Relaxed structures from a DFT study of interstitial N at the coincidence interface of tetragonal MoSi2(110) with Ti-terminated TiN(111)

They can include metastable forms and reference structures, such as a clean host or a free molecule. Learned potentials proposed many of the starting structures, and made any amorphous part.

A slab (Mo24N28Si48Ti36, net moment 2.9 μB), relaxed in r2SCAN with the first 30 atoms held:
136
Lattice="9.0347 0 0 4.4959 7.8367 0 0 0 33.79" pbc="T T F"
N 1.582 0.814 12.535
N 4.575 0.823 12.461
N 7.62 0.825 12.458
N 3.077 3.426 12.525
N 6.094 3.425 12.522
N 9.102 3.429 12.535
N 4.577 6.044 12.522
N 7.598 6.045 12.522
N 10.599 6.021 12.461
Ti 10.594 7.78 13.434
Ti 4.599 2.537 13.63
Ti 3.063 5.188 13.63
Ti 7.581 2.528 13.669
Ti 6.103 5.179 13.734
Ti 9.111 5.2 13.676
Ti 4.539 7.78 13.669
Ti 7.618 7.778 13.676
Ti 1.567 2.552 13.761
Si 3.794 1.313 15.881
Si 8.425 1.291 15.889
Si 6.064 2.585 15.906
Si 10.635 5.1 15.881
Si 3.833 6.436 15.906
Si 8.305 6.454 15.917
Mo 3.84 3.868 16.049
Mo 8.342 3.867 16.03
Mo 6.08 7.774 16.03
Mo 10.596 7.781 15.954
Si 1.594 2.567 16.229
Si 6.069 5.159 16.208
N 6.096 3.437 5.376
Ti 4.68 2.614 6.399
Ti 7.512 2.615 6.399
Ti 6.091 5.071 6.398
Ti 1.579 2.569 6.512
Ti 3.066 5.181 6.528
Ti 9.114 5.181 6.526
Ti 4.572 7.778 6.514
Ti 7.593 7.777 6.514
Ti 10.6 7.765 6.529
N 3.075 1.685 7.59
N 6.099 1.692 7.609
N 9.122 1.685 7.592
N 4.588 4.301 7.615
N 7.596 4.301 7.616
N 10.608 4.295 7.623
N 6.084 6.924 7.595
N 9.09 6.914 7.622
N 12.113 6.914 7.621
Ti 1.584 0.818 8.834
Ti 4.576 0.827 8.8
Ti 7.626 0.826 8.802
Ti 3.079 3.412 8.817
Ti 6.093 3.432 8.829
Ti 9.108 3.413 8.822
Ti 10.603 6.039 8.821
Ti 4.595 6.053 8.818
Ti 7.577 6.053 8.819
N 10.598 7.791 10.044
N 1.576 2.558 10.074
N 4.579 2.565 10.067
N 7.612 2.566 10.068
N 3.084 5.156 10.066
N 6.091 5.173 10.086
N 9.091 5.156 10.066
N 4.586 7.788 10.067
N 7.576 7.786 10.065
Ti 3.089 1.689 11.312
Ti 6.101 1.703 11.264
Ti 9.102 1.685 11.318
Ti 4.594 4.306 11.331
Ti 7.59 4.301 11.346
Ti 10.608 4.299 11.315
Ti 6.08 6.904 11.347
Ti 9.075 6.9 11.271
Ti 12.123 6.906 11.27
Si 2.71 0.594 18.234
Si 7.218 0.593 18.182
Mo 4.967 1.898 18.226
Si 7.223 3.21 18.235
Si 9.471 4.518 18.233
Mo 11.726 5.827 18.226
Si 4.952 7.131 18.235
Si 9.48 7.135 18.187
Mo 9.466 1.895 18.269
Si 2.726 3.224 18.305
Si 4.936 4.504 18.296
Mo 7.229 5.831 18.266
Si 3.853 1.252 20.504
Si 8.355 1.252 20.52
Si 1.559 2.548 20.525
Si 6.083 2.544 20.502
Mo 3.83 3.864 20.519
Mo 8.347 3.863 20.509
Si 6.101 5.178 20.525
Si 10.611 5.182 20.504
Si 3.807 6.474 20.501
Si 8.338 6.474 20.518
Mo 6.078 7.781 20.509
Mo 10.595 7.782 20.499
Si 2.701 0.592 22.775
Si 7.215 0.591 22.772
Mo 4.964 1.905 22.767
Mo 9.48 1.902 22.77
Si 2.709 3.214 22.782
Si 7.228 3.214 22.774
Si 4.951 4.512 22.782
Si 9.466 4.511 22.775
Mo 7.215 5.823 22.77
Mo 11.73 5.821 22.767
Si 4.958 7.133 22.774
Si 9.479 7.135 22.771
Mo 3.829 3.862 25.018
Mo 8.347 3.862 25.016
Mo 6.077 7.781 25.016
Mo 10.595 7.781 25.016
Si 3.853 1.259 25.056
Si 8.37 1.259 25.058
Si 1.557 2.546 25.059
Si 6.075 2.546 25.057
Si 6.102 5.178 25.059
Si 10.618 5.178 25.056
Si 3.806 6.465 25.057
Si 8.324 6.466 25.058
Mo 4.965 1.902 27.209
Mo 9.481 1.902 27.21
Mo 7.212 5.821 27.21
Mo 11.729 5.821 27.209
Si 2.681 0.58 27.292
Si 7.198 0.58 27.291
Si 2.73 3.225 27.293
Si 7.248 3.225 27.293
Si 4.929 4.498 27.293
Si 9.446 4.498 27.292
Si 4.978 7.144 27.292
Si 9.496 7.144 27.291

A slab (Mo24N28Si48Ti36, net moment 5 μB), relaxed in r2SCAN with the first 30 atoms held:
136
Lattice="9.0347 0 0 4.4959 7.8367 0 0 0 33.79" pbc="T T F"
N 1.582 0.814 12.535
N 4.575 0.823 12.461
N 7.62 0.825 12.458
N 3.077 3.426 12.525
N 6.094 3.425 12.522
N 9.102 3.429 12.535
N 4.577 6.044 12.522
N 7.598 6.045 12.522
N 10.599 6.021 12.461
Ti 10.594 7.78 13.434
Ti 4.599 2.537 13.63
Ti 3.063 5.188 13.63
Ti 7.581 2.528 13.669
Ti 6.103 5.179 13.734
Ti 9.111 5.2 13.676
Ti 4.539 7.78 13.669
Ti 7.618 7.778 13.676
Ti 1.567 2.552 13.761
Si 3.794 1.313 15.881
Si 8.425 1.291 15.889
Si 6.064 2.585 15.906
Si 10.635 5.1 15.881
Si 3.833 6.436 15.906
Si 8.305 6.454 15.917
Mo 3.84 3.868 16.049
Mo 8.342 3.867 16.03
Mo 6.08 7.774 16.03
Mo 10.596 7.781 15.954
Si 1.594 2.567 16.229
Si 6.069 5.159 16.208
N 12.106 6.913 5.338
Ti 3.081 5.287 6.41
Ti 4.48 7.723 6.412
Ti 10.702 7.723 6.412
Ti 1.57 2.563 6.504
Ti 4.603 2.567 6.506
Ti 7.603 2.563 6.52
Ti 6.09 5.17 6.523
Ti 9.098 5.167 6.52
Ti 7.586 7.77 6.505
N 3.085 1.688 7.592
N 6.102 1.688 7.597
N 9.111 1.688 7.602
N 4.587 4.302 7.604
N 7.598 4.3 7.606
N 10.608 4.299 7.601
N 6.084 6.91 7.604
N 9.096 6.909 7.598
N 12.112 6.911 7.776
Ti 1.574 0.81 8.799
Ti 4.604 0.811 8.776
Ti 7.608 0.843 8.814
Ti 3.082 3.44 8.795
Ti 6.104 3.434 8.821
Ti 9.097 3.433 8.828
Ti 4.603 6.027 8.832
Ti 7.591 6.03 8.821
Ti 10.583 6.026 8.813
N 10.594 7.784 10.048
N 1.579 2.555 10.067
N 4.579 2.563 10.058
N 7.612 2.564 10.077
N 3.078 5.154 10.07
N 6.091 5.172 10.095
N 9.098 5.159 10.075
N 4.591 7.789 10.072
N 7.577 7.788 10.058
Ti 3.088 1.687 11.309
Ti 6.096 1.703 11.27
Ti 9.107 1.683 11.324
Ti 4.593 4.302 11.336
Ti 7.589 4.3 11.346
Ti 10.612 4.297 11.318
Ti 9.073 6.905 11.271
Ti 12.123 6.906 11.27
Ti 6.082 6.907 11.352
Si 2.71 0.593 18.234
Si 7.218 0.592 18.182
Mo 4.967 1.898 18.226
Si 7.223 3.21 18.235
Si 9.472 4.518 18.234
Mo 11.727 5.827 18.226
Si 4.952 7.131 18.235
Si 9.48 7.135 18.187
Mo 9.467 1.895 18.269
Si 2.727 3.223 18.305
Si 4.937 4.504 18.296
Mo 7.229 5.831 18.266
Si 3.853 1.252 20.504
Si 8.356 1.251 20.52
Si 1.559 2.547 20.525
Si 6.083 2.544 20.502
Mo 3.83 3.863 20.519
Mo 8.347 3.863 20.509
Si 6.101 5.178 20.525
Si 10.611 5.182 20.504
Si 3.807 6.473 20.502
Si 8.338 6.474 20.518
Mo 6.078 7.781 20.509
Mo 10.595 7.781 20.499
Si 2.702 0.592 22.775
Si 7.215 0.59 22.772
Mo 4.964 1.904 22.767
Mo 9.48 1.902 22.77
Si 2.709 3.213 22.782
Si 7.228 3.214 22.774
Si 4.951 4.512 22.783
Si 9.467 4.511 22.775
Mo 7.215 5.823 22.77
Mo 11.731 5.821 22.767
Si 4.958 7.133 22.774
Si 9.48 7.135 22.771
Mo 3.83 3.862 25.018
Mo 8.348 3.862 25.016
Mo 6.078 7.781 25.016
Mo 10.595 7.781 25.016
Si 3.854 1.259 25.057
Si 8.37 1.259 25.058
Si 1.558 2.546 25.059
Si 6.076 2.546 25.057
Si 6.103 5.178 25.059
Si 10.619 5.178 25.057
Si 3.806 6.465 25.057
Si 8.325 6.465 25.058
Mo 4.965 1.902 27.209
Mo 9.482 1.902 27.21
Mo 7.213 5.821 27.21
Mo 11.73 5.821 27.209
Si 2.682 0.58 27.292
Si 7.199 0.58 27.292
Si 2.731 3.225 27.293
Si 7.248 3.225 27.293
Si 4.929 4.498 27.293
Si 9.447 4.498 27.292
Si 4.979 7.144 27.292
Si 9.496 7.144 27.292

A slab (Mo24N28Si48Ti36, net moment 5.3 μB), relaxed in r2SCAN with the first 30 atoms held:
136
Lattice="9.0347 0 0 4.4959 7.8367 0 0 0 33.79" pbc="T T F"
N 1.582 0.814 12.535
N 4.575 0.823 12.461
N 7.62 0.825 12.458
N 3.077 3.426 12.525
N 6.094 3.425 12.522
N 9.102 3.429 12.535
N 4.577 6.044 12.522
N 7.598 6.045 12.522
N 10.599 6.021 12.461
Ti 10.594 7.78 13.434
Ti 4.599 2.537 13.63
Ti 3.063 5.188 13.63
Ti 7.581 2.528 13.669
Ti 6.103 5.179 13.734
Ti 9.111 5.2 13.676
Ti 4.539 7.78 13.669
Ti 7.618 7.778 13.676
Ti 1.567 2.552 13.761
Si 3.794 1.313 15.881
Si 8.425 1.291 15.889
Si 6.064 2.585 15.906
Si 10.635 5.1 15.881
Si 3.833 6.436 15.906
Si 8.305 6.454 15.917
Mo 3.84 3.868 16.049
Mo 8.342 3.867 16.03
Mo 6.08 7.774 16.03
Mo 10.596 7.781 15.954
Si 1.594 2.567 16.229
Si 6.069 5.159 16.208
Ti 1.579 2.559 6.502
Ti 4.592 2.563 6.504
Ti 7.602 2.562 6.503
Ti 3.082 5.17 6.504
Ti 6.09 5.171 6.505
Ti 9.098 5.17 6.503
Ti 4.58 7.781 6.503
Ti 7.586 7.781 6.503
Ti 10.6 7.784 6.504
N 3.084 1.689 7.61
N 6.099 1.69 7.606
N 9.113 1.69 7.611
N 4.586 4.3 7.612
N 7.597 4.3 7.613
N 10.608 4.297 7.61
N 6.084 6.912 7.613
N 9.094 6.911 7.607
N 12.109 6.911 7.606
Ti 1.583 0.816 8.828
Ti 4.592 0.818 8.804
Ti 7.609 0.818 8.805
Ti 3.081 3.428 8.823
Ti 6.093 3.43 8.821
Ti 9.105 3.43 8.828
Ti 4.581 6.041 8.821
Ti 7.59 6.04 8.822
Ti 10.603 6.038 8.804
N 10.598 7.782 10.044
N 1.576 2.557 10.074
N 4.581 2.565 10.066
N 7.611 2.565 10.068
N 3.078 5.159 10.066
N 6.091 5.172 10.086
N 9.097 5.159 10.066
N 4.586 7.787 10.068
N 7.576 7.786 10.066
Ti 3.087 1.688 11.317
Ti 6.101 1.704 11.27
Ti 9.103 1.684 11.323
Ti 4.595 4.305 11.336
Ti 10.609 4.3 11.317
Ti 9.075 6.9 11.271
Ti 12.122 6.906 11.27
Ti 7.588 4.3 11.351
Ti 6.08 6.904 11.351
Si 2.71 0.593 18.234
Si 7.219 0.592 18.182
Mo 4.968 1.897 18.226
Si 7.223 3.209 18.235
Si 9.472 4.517 18.234
Mo 11.727 5.827 18.226
Si 4.953 7.131 18.235
Si 9.48 7.135 18.187
Mo 9.467 1.895 18.269
Si 2.727 3.224 18.305
Si 4.937 4.503 18.296
Mo 7.229 5.83 18.265
Si 3.852 1.251 20.504
Si 8.357 1.251 20.521
Si 1.561 2.547 20.525
Si 6.082 2.543 20.503
Mo 3.83 3.862 20.518
Mo 8.348 3.862 20.511
Si 6.101 5.177 20.524
Si 10.613 5.182 20.504
Si 3.808 6.473 20.501
Si 8.338 6.473 20.517
Mo 6.079 7.78 20.509
Mo 10.596 7.781 20.5
Si 2.701 0.59 22.78
Si 7.217 0.591 22.771
Mo 4.961 1.906 22.77
Mo 9.485 1.899 22.772
Si 2.711 3.214 22.787
Si 7.228 3.212 22.773
Si 4.948 4.51 22.783
Si 9.467 4.509 22.77
Mo 7.212 5.824 22.77
Mo 11.734 5.819 22.767
Si 4.962 7.134 22.774
Si 9.479 7.136 22.767
Mo 3.82 3.863 25.037
Mo 8.346 3.855 25.005
Si 10.613 5.189 25.044
Si 8.331 6.454 25.046
Mo 6.089 7.779 25.035
Mo 10.597 7.787 25.005
Si 3.857 1.251 25.06
Si 8.371 1.256 25.056
Si 6.076 2.549 25.055
Si 1.556 2.554 25.062
Si 6.094 5.168 25.055
Si 3.815 6.475 25.053
Mo 4.938 1.885 27.215
Mo 9.508 1.92 27.215
Mo 7.21 5.765 27.194
Mo 11.733 5.878 27.194
Si 2.727 0.363 27.324
Si 7.198 0.641 27.263
Si 7.249 3.165 27.264
Si 2.685 3.443 27.324
Si 4.927 4.535 27.338
Si 9.436 4.524 27.29
Si 4.982 7.108 27.339
Si 9.508 7.119 27.29
N 2.707 1.903 28.117

A slab (Mo24N28Si48Ti36, net moment 5.3 μB), relaxed in r2SCAN with the first 30 atoms held:
136
Lattice="9.0347 0 0 4.4959 7.8367 0 0 0 33.79" pbc="T T F"
N 1.582 0.814 12.535
N 4.575 0.823 12.461
N 7.62 0.825 12.458
N 3.077 3.426 12.525
N 6.094 3.425 12.522
N 9.102 3.429 12.535
N 4.577 6.044 12.522
N 7.598 6.045 12.522
N 10.599 6.021 12.461
Ti 10.594 7.78 13.434
Ti 4.599 2.537 13.63
Ti 3.063 5.188 13.63
Ti 7.581 2.528 13.669
Ti 6.103 5.179 13.734
Ti 9.111 5.2 13.676
Ti 4.539 7.78 13.669
Ti 7.618 7.778 13.676
Ti 1.567 2.552 13.761
Si 3.794 1.313 15.881
Si 8.425 1.291 15.889
Si 6.064 2.585 15.906
Si 10.635 5.1 15.881
Si 3.833 6.436 15.906
Si 8.305 6.454 15.917
Mo 3.84 3.868 16.049
Mo 8.342 3.867 16.03
Mo 6.08 7.774 16.03
Mo 10.596 7.781 15.954
Si 1.594 2.567 16.229
Si 6.069 5.159 16.208
Ti 1.579 2.559 6.502
Ti 4.592 2.563 6.504
Ti 7.602 2.562 6.503
Ti 3.082 5.17 6.504
Ti 6.09 5.172 6.505
Ti 9.098 5.17 6.503
Ti 4.579 7.782 6.503
Ti 7.586 7.781 6.503
Ti 10.601 7.784 6.504
N 3.084 1.689 7.61
N 6.098 1.69 7.606
N 9.113 1.69 7.611
N 4.586 4.3 7.612
N 7.597 4.3 7.613
N 10.608 4.297 7.61
N 6.084 6.913 7.613
N 9.094 6.911 7.607
N 12.109 6.911 7.606
Ti 1.583 0.816 8.828
Ti 4.592 0.818 8.804
Ti 7.609 0.818 8.805
Ti 3.081 3.429 8.822
Ti 6.093 3.43 8.821
Ti 9.104 3.429 8.828
Ti 4.581 6.041 8.821
Ti 7.59 6.04 8.822
Ti 10.603 6.038 8.804
N 10.598 7.782 10.044
N 1.576 2.557 10.074
N 4.58 2.565 10.066
N 7.611 2.565 10.068
N 3.078 5.159 10.066
N 6.091 5.172 10.086
N 9.097 5.159 10.066
N 4.586 7.787 10.068
N 7.576 7.786 10.066
Ti 3.087 1.688 11.317
Ti 6.101 1.704 11.27
Ti 9.103 1.684 11.323
Ti 4.595 4.305 11.336
Ti 10.609 4.3 11.317
Ti 9.075 6.9 11.271
Ti 12.122 6.906 11.27
Ti 7.588 4.3 11.351
Ti 6.08 6.904 11.351
Si 2.71 0.593 18.234
Si 7.219 0.592 18.183
Mo 4.968 1.898 18.226
Si 7.224 3.209 18.236
Si 9.472 4.517 18.235
Mo 11.727 5.826 18.225
Si 4.952 7.13 18.235
Si 9.48 7.135 18.188
Mo 9.467 1.893 18.267
Si 2.727 3.223 18.306
Si 4.938 4.503 18.297
Mo 7.229 5.832 18.264
Si 3.853 1.251 20.502
Si 8.357 1.252 20.522
Si 1.558 2.547 20.526
Si 6.085 2.543 20.502
Mo 3.831 3.862 20.52
Mo 8.348 3.862 20.505
Si 6.103 5.177 20.527
Si 10.611 5.181 20.505
Si 3.808 6.473 20.499
Si 8.338 6.472 20.519
Mo 6.079 7.78 20.508
Mo 10.596 7.78 20.5
Si 2.702 0.591 22.771
Si 7.218 0.589 22.776
Mo 4.966 1.904 22.766
Mo 9.479 1.905 22.769
Si 2.709 3.211 22.785
Si 7.234 3.216 22.774
Si 4.953 4.513 22.786
Si 9.462 4.507 22.775
Mo 7.217 5.819 22.769
Mo 11.73 5.819 22.766
Si 4.959 7.132 22.77
Si 9.478 7.134 22.775
Si 3.848 1.254 25.049
Si 6.074 2.543 25.033
Mo 3.831 3.861 25.024
Mo 8.348 3.861 25.033
Si 10.623 5.179 25.032
Si 3.814 6.468 25.049
Mo 6.079 7.78 24.992
Mo 10.596 7.779 25.022
Si 8.374 1.256 25.071
Si 1.559 2.542 25.072
Si 6.103 5.181 25.072
Si 8.323 6.466 25.071
Mo 4.957 1.896 27.202
Mo 9.483 1.902 27.233
Mo 7.215 5.819 27.233
Mo 11.74 5.825 27.202
Si 2.673 0.574 27.251
Si 7.195 0.572 27.314
Si 2.741 3.225 27.315
Si 7.163 3.174 27.307
Si 4.921 4.497 27.315
Si 9.534 4.547 27.307
Si 4.989 7.148 27.252
Si 9.503 7.15 27.314
N 8.349 3.861 28.415
